Relaxed structures: amorphous Co68Nb16P16

A learned potential made each cell by melting and quenching, and DFT then relaxed it at 0 K.

A cell of the glass, with its volume free (Co68Nb16P16), relaxed in r2SCAN:
100
Lattice="10.59 0 0 0 10.59 0 0 0 10.59" pbc="T T T"
Co 6.597 7.825 0.546
Co 5.574 1.193 0.672
Co 7.931 5.34 0.658
Co 2.039 7.833 0.828
Co 3.579 2.228 0.865
P 8.311 3.123 0.937
Co 1.064 5.652 0.855
Co 6.051 3.592 0.964
Co 3.979 4.689 1.043
Nb 9.575 7.408 1.049
Co 1.288 1.505 1.169
Co 4.31 6.994 1.169
Co 3.115 10.429 1.18
P 5.114 9.424 1.262
Co 0.672 9.578 1.433
Co 7.35 9.897 1.898
Co 2.07 3.713 2.028
Co 10.145 3.748 2.004
Nb 9.507 0.837 2.151
P 7.068 6.575 2.222
Co 7.128 1.779 2.361
Co 2.793 6.154 2.623
Co 4.859 2.923 2.859
Co 5.27 5.487 2.927
Co 5.617 8.069 2.86
Co 3.018 1.434 3.048
Co 0.786 7.604 2.973
P 0.737 5.341 3.063
Co 9.088 6.335 3.052
Nb 7.52 4.261 3.227
Nb 3.145 8.685 3.195
Nb 5.274 0.264 3.32
Co 9.633 9.08 3.362
Co 1.238 10.552 3.402
Nb 0.932 2.462 3.898
Co 3.158 4.25 3.967
Co 8.841 2.346 4.079
Co 7.726 0.083 4.188
Nb 7.564 8.007 4.307
Co 9.946 4.534 4.511
Co 4.174 6.663 4.585
Co 6.491 2.278 4.652
P 9.983 0.504 4.781
P 5.353 4.096 4.796
Co 10.028 7.158 5.018
Co 3.251 10.517 5.068
Co 3.752 2.331 5.271
Co 5.306 8.761 5.266
Nb 1.756 6.266 5.364
Nb 0.961 9.138 5.487
Co 6.209 5.875 5.64
P 8.369 5.996 5.746
Co 5.6 0.627 5.819
Co 1.656 3.723 5.947
Co 7.853 3.812 5.867
P 3.234 8.377 5.918
Co 10.118 2.46 6.044
Co 9.137 9.379 5.969
Co 8.092 1.226 6.347
Co 3.84 4.717 6.264
P 7.057 9.798 6.284
Co 1.535 1.302 6.574
Co 10.1 4.934 6.775
Co 7.238 7.732 6.989
P 3.981 0.975 7.102
Nb 4.54 6.879 7.381
Co 5.898 4.018 7.451
Nb 9.955 7.379 7.566
Co 2.74 9.91 7.631
Co 5.307 9.593 7.7
Co 3.043 2.82 7.806
P 8.746 3.235 7.785
Co 1.716 5.324 7.827
Co 7.804 5.373 7.844
Co 0.28 9.999 7.753
Co 1.995 7.772 7.877
Co 0.554 3.168 8.047
Co 9.552 1.243 8.335
Nb 6.432 1.419 8.34
Co 8.21 9.775 8.286
P 3.881 4.714 8.506
P 6.254 7.948 8.898
Co 1.504 1.295 9.04
Co 3.948 0.747 9.336
Co 8.242 7.175 9.383
Co 7.487 3.446 9.508
Co 4.857 3.051 9.6
Nb 9.812 4.968 9.609
P 0.939 6.857 9.596
Co 10.2 8.797 9.733
Nb 5.896 5.592 9.841
Co 3.056 6.222 9.833
Nb 3.984 8.624 9.8
Co 1.81 9.771 9.874
Co 6.255 9.999 9.924
Nb 1.984 3.679 10.118
P 10.406 0.333 10.296
Co 10.122 2.53 10.309
Co 8.072 0.997 10.506
P 8.236 9.299 10.558

A cell of the glass, with its volume free (Co68Nb16P16), relaxed in r2SCAN:
100
Lattice="10.6 0 0 0 10.6 0 0 0 10.6" pbc="T T T"
Co 0.372 10.147 0.008
Co 7.291 7.226 0.222
Nb 5.566 2.687 0.291
Co 0.806 7.425 0.407
Co 3.931 0.828 0.502
Co 10.281 2.094 0.478
Co 5.012 8.29 0.462
Co 3.146 6.681 0.671
Co 2.652 9.211 0.662
Co 6.2 10.576 0.757
P 7.283 4.3 1.3
P 9.249 7.568 1.304
Co 5.59 5.799 1.39
Co 8.496 9.62 1.429
Co 1.911 0.681 1.623
Co 1.652 4.916 1.552
Co 3.344 2.908 1.726
P 10.169 0.508 1.899
Co 9.424 3.987 1.881
Nb 7.955 1.889 2.044
P 3.774 5.036 2.259
Co 8.003 6.07 2.276
P 3.537 8.018 2.391
Co 4.387 9.949 2.383
Co 0.096 6.298 2.503
Nb 0.617 8.88 2.503
Co 5.09 1.49 2.591
Nb 6.426 8.01 2.615
Nb 0.862 2.807 2.708
Co 5.614 3.64 2.745
P 6.594 10.515 2.996
Co 9.017 8.107 3.543
Co 2.956 1.4 3.728
P 9.378 5.232 3.746
Co 7.594 4.092 3.871
Co 2.522 9.567 3.939
Co 0.654 0.683 3.951
Co 3.177 3.753 3.989
Nb 2.252 6.663 4.038
Nb 8.921 10.55 4.046
Nb 5.375 5.65 4.338
Co 6.879 1.788 4.409
Co 9.475 2.646 4.372
Co 4.499 8.189 4.366
Co 0.769 4.709 4.516
Co 7.675 6.621 4.665
Co 6.837 9.156 4.8
P 5.203 3.091 4.949
Nb 4.801 0.126 5.004
Co 10.374 6.867 5.102
Co 0.486 9.142 5.161
Co 1.251 2.627 5.394
Co 2.004 0.403 5.83
Co 9.117 4.835 5.794
Co 2.854 4.792 6.002
P 7.569 0.483 6.136
P 3.884 6.693 6.097
Co 9.982 0.778 6.188
Co 3.491 2.462 6.227
Co 6.957 3.731 6.161
Co 5.94 7.54 6.288
Nb 8.719 8.588 6.342
P 9.867 2.988 6.626
P 7.387 5.901 6.641
Nb 2.979 8.865 6.631
Co 5.846 1.73 6.806
Co 0.753 7.778 7.032
Nb 0.69 5.042 7.112
Co 6.073 9.708 7.282
Co 3.907 0.398 7.367
Nb 5.116 5.003 7.636
Co 1.619 1.733 7.715
Co 9.359 6.565 7.656
Co 0.539 9.993 7.777
Co 8.361 2.006 7.884
Co 2.656 3.799 8.147
Co 8.496 10.314 8.065
Co 8.342 4.473 8.161
Co 2.861 6.278 8.234
Co 4.805 7.913 8.385
P 6.537 3.109 8.501
Co 7.148 6.961 8.527
Co 4.201 2.208 8.765
Co 10.416 3.248 8.839
P 0.592 6.801 8.944
P 10.296 1.045 9.037
Co 6.368 0.9 9.055
Co 2.155 8.441 9.118
Co 2.329 0.196 9.319
Co 4.48 9.967 9.386
Nb 9.327 8.472 9.476
Co 6.839 9.197 9.535
Co 6.615 4.901 9.871
Co 1.448 5.055 9.86
P 5.061 6.403 9.88
Co 8.262 3.047 10.189
Co 3.884 4.522 10.184
Co 8.361 0.637 10.277
Nb 1.978 2.626 10.343
Nb 9.462 5.374 10.379

A cell of the glass, with its volume free (Co68Nb16P16), relaxed in r2SCAN:
100
Lattice="10.6209 0 0 0 10.6209 0 0 0 10.6209" pbc="T T T"
Co 2.368 0.847 0.097
Nb 6.983 0.633 0.189
Nb 10.617 4.433 0.199
Co 8.827 8.668 0.206
Co 2.573 3.111 0.412
Co 3.663 7.653 0.389
Nb 5.468 3.315 0.504
Nb 0.957 7.367 0.623
Co 6.261 8.599 0.562
P 9.191 2.017 0.662
Co 6.468 6.226 1.337
Co 4.583 1.097 1.365
Co 9.031 6.554 1.437
Co 0.555 1.449 1.516
Co 4.143 5.507 1.502
Co 8.841 0.041 1.724
P 4.324 9.299 1.8
Co 2 9.623 1.792
Nb 7.998 4.12 2.012
Co 1.857 5.046 2.056
Co 10.329 8.915 2.273
P 3.511 3.479 2.397
Co 7.911 8.421 2.385
Co 2.614 1.399 2.515
Co 6.699 1.907 2.489
Co 6.325 10.171 2.507
P 10.411 5.32 2.596
Co 9.308 2.141 2.915
Nb 2.943 7.331 2.909
Co 5.624 7.864 2.878
Co 5.648 4.145 3.06
Co 0.316 0.347 3.536
Co 7.29 6.148 3.617
Nb 1.1 3.179 3.74
Co 4.039 10.128 3.761
Co 8.405 0.223 3.922
P 4.965 6.087 3.919
Nb 9.499 7.207 4.138
Co 1.311 8.798 4.149
Co 9.356 4.246 4.212
Co 1.174 6.065 4.269
Nb 4.428 2.221 4.389
Co 3.297 4.683 4.386
P 6.252 0.516 4.475
P 2.368 0.657 4.539
Co 7.454 2.523 4.638
Co 7.317 8.857 4.693
Co 9.82 1.87 5.206
Co 9.735 9.476 5.181
Co 3.143 7.001 5.426
Nb 6.08 4.381 5.621
Co 6.128 7.07 5.555
Co 8.275 5.435 5.946
Co 2.959 9.273 5.859
Co 0.936 0.087 6.021
Co 1.76 2.457 5.975
P 10.47 5.939 6.103
Co 5.292 10.042 6.06
Co 0.778 7.91 6.333
Co 1.978 5.124 6.358
Nb 7.921 0.296 6.527
Co 10.402 3.863 6.48
Co 3.487 1.015 6.592
Co 5.8 1.906 6.605
Co 3.86 3.481 6.787
P 4.596 8.046 6.892
Co 8.074 3.016 6.997
Co 4.352 5.722 7.092
Nb 8.859 7.606 7.185
Co 10.481 1.638 7.412
Co 6.735 8.646 7.364
Co 6.536 6.254 7.669
Co 10.031 9.948 7.665
P 1.606 9.369 7.768
Co 3.79 9.847 8.102
Co 5.985 4.009 8.33
Co 0.37 5.689 8.347
Co 1.821 0.8 8.374
Nb 1.713 3.55 8.377
Co 8.464 5.177 8.469
Nb 2.63 7.076 8.47
Co 6.1 10.577 8.47
P 6.743 2.023 8.608
P 9.758 3.422 8.55
Co 8.714 1.121 8.856
P 8.146 9.555 8.915
Nb 4.213 1.715 8.995
Co 0.257 8.072 8.959
P 3.925 4.244 9.082
Co 5.147 8.123 9.087
Co 7.345 7.178 9.636
Co 5.019 5.933 9.814
P 9.512 6.647 9.801
Co 0.357 2.092 9.868
Co 2.225 9.272 9.911
Co 8.011 3.217 9.964
P 7.042 5.093 10.164
Co 2.478 5.459 10.315
Nb 10.539 10.284 10.273
Co 4.483 10.039 10.369

A cell of the glass, with its volume free (Co68Nb16P16), relaxed in r2SCAN:
100
Lattice="10.5797 0 0 0 10.5797 0 0 0 10.5797" pbc="T T T"
Co 9.446 5.406 0.241
P 1.266 5.898 0.33
Co 3.591 6.51 0.289
Co 7.369 3.937 0.686
Co 0.636 3.418 0.815
Co 5.056 2.55 0.906
Co 9.987 1.149 1.165
Co 1.629 10.295 1.202
Co 2.72 2.089 1.295
P 8.286 10.28 1.286
Co 5.71 10.462 1.279
Co 2.715 4.517 1.405
Co 9.455 7.464 1.486
Co 7.347 1.609 1.619
P 5.323 7.136 1.633
Co 7.074 8.443 1.605
Co 3.797 8.693 1.622
Co 5.214 4.996 1.662
Co 1.429 7.756 1.738
P 3.7 0.293 2.059
Nb 9.274 3.339 2.264
Co 0.358 5.538 2.321
Nb 7.715 5.894 2.456
P 6.444 3.428 2.577
Co 0.908 1.643 2.771
Nb 10.342 9.443 2.774
Co 3.988 3.482 3.147
P 1.536 3.744 3.126
Nb 3.174 6.434 3.09
Co 5.515 1.426 3.248
Co 2.444 9.494 3.529
Co 7.602 10.363 3.498
Co 5.03 9.759 3.597
P 7.933 8.199 3.717
P 9.463 1.054 3.762
Co 5.886 7.212 3.759
Co 3.096 1.329 3.908
Co 9.71 6.932 3.895
Co 7.666 2.313 4.094
Co 8.903 4.603 4.332
Co 1.249 7.681 4.278
Co 6.321 4.559 4.406
Co 0.615 5.211 4.69
Co 0.731 0.311 4.77
P 4.207 4.843 4.895
P 3.98 8.176 4.898
Co 2.428 3.528 5.199
Co 4.776 2.579 5.253
Nb 10.497 2.806 5.357
Co 6.34 0.838 5.529
Nb 7.889 6.44 5.646
Nb 9.533 9.119 5.586
Nb 6.412 8.949 5.683
Co 2.748 6.364 5.796
Co 4.116 10.518 5.777
Co 8.737 0.869 5.95
P 2.31 1.446 5.977
Co 5.345 6.248 6.068
Co 0.156 6.907 6.326
Nb 1.881 9.071 6.313
Nb 7.417 3.237 6.435
Co 9.45 4.787 6.762
P 1.353 4.923 6.803
Co 0.513 0.616 7.127
Co 4.277 8.077 7.076
Nb 4.005 4.096 7.336
Co 5.143 1.829 7.421
Co 1.609 2.91 7.595
Co 6.798 5.222 7.635
Co 9.613 2.38 7.74
P 6.308 7.39 7.804
Co 7.8 8.996 7.782
Co 2.99 0.791 7.922
Co 7.337 1.046 7.883
Co 5.465 10.128 7.916
Co 10.146 8.415 7.975
Co 8.642 6.666 8.203
Nb 2.25 6.945 8.36
Co 9.395 0.024 8.523
P 3.335 9.344 8.494
Co 0.159 5.667 8.606
Co 4.668 6.047 8.631
Co 1.193 9.737 8.918
Co 6.106 3.423 9.028
Co 8.501 4.357 8.963
P 0.047 3.631 9.261
Co 3.67 2.51 9.416
Co 2.319 4.557 9.485
Co 5.664 1.132 9.708
Nb 1.157 1.486 9.771
Co 7.355 10.142 9.931
Nb 8.447 2.092 9.963
Co 8.364 8.006 10.039
Nb 5.265 8.54 9.958
Co 0.154 7.555 10.081
P 4.45 4.455 10.241
Nb 6.696 6.05 10.205
Co 3.583 0.15 10.354
Co 2.416 8.479 10.362
Co 10.031 9.703 10.578
